Relaxed point defects in CrB (Pnma)

Each is one defect in a periodic cell, named by the atoms that it adds and removes. Nearby atoms may have rearranged, and its site needn't be the most stable one. Unless it was free, the lattice is the bulk crystal's, which may come from another functional.

One interstitial H atom (B16Cr16H, net moment 0.2 μB), relaxed in r2SCAN with the lattice free:
33
Lattice="-5.516 0.0119 -4.2295 5.5076 -0.012 -4.2185 0.0167 -5.8676 4.224" pbc="T T T"
B -0.204 -0.737 -6.814
B 0.188 -2.204 -5.873
Cr 1.785 -0.733 -5.821
Cr -0.948 -3.667 -4.732
B -2.558 -2.2 -4.69
Cr -0.968 -0.731 -4.745
B 2.556 -3.672 -3.758
B -2.947 -0.722 -3.763
B 2.567 -0.741 -3.76
Cr 0.977 -5.148 -3.706
Cr 0.974 -2.202 -3.7
Cr -1.778 -5.142 -2.649
B -0.189 -3.664 -2.599
Cr -1.785 -2.192 -2.644
Cr 3.736 -2.219 -2.647
B -0.198 -0.727 -2.588
B 0.186 -5.152 -1.69
B 0.177 -2.194 -1.683
Cr -3.716 -3.662 -1.604
Cr 1.812 -3.671 -1.612
Cr 1.796 -0.746 -1.603
B -2.565 -5.138 -0.468
B 2.962 -5.146 -0.463
Cr -1.003 -3.671 -0.54
B -2.57 -2.199 -0.47
Cr -0.962 -0.737 -0.521
H 0.693 -3.678 -0.242
Cr 0.992 -5.158 0.54
B 2.613 -3.67 0.483
Cr 0.987 -2.183 0.538
Cr -1.769 -5.131 1.576
B -0.197 -3.664 1.682
B 0.202 -5.144 2.576
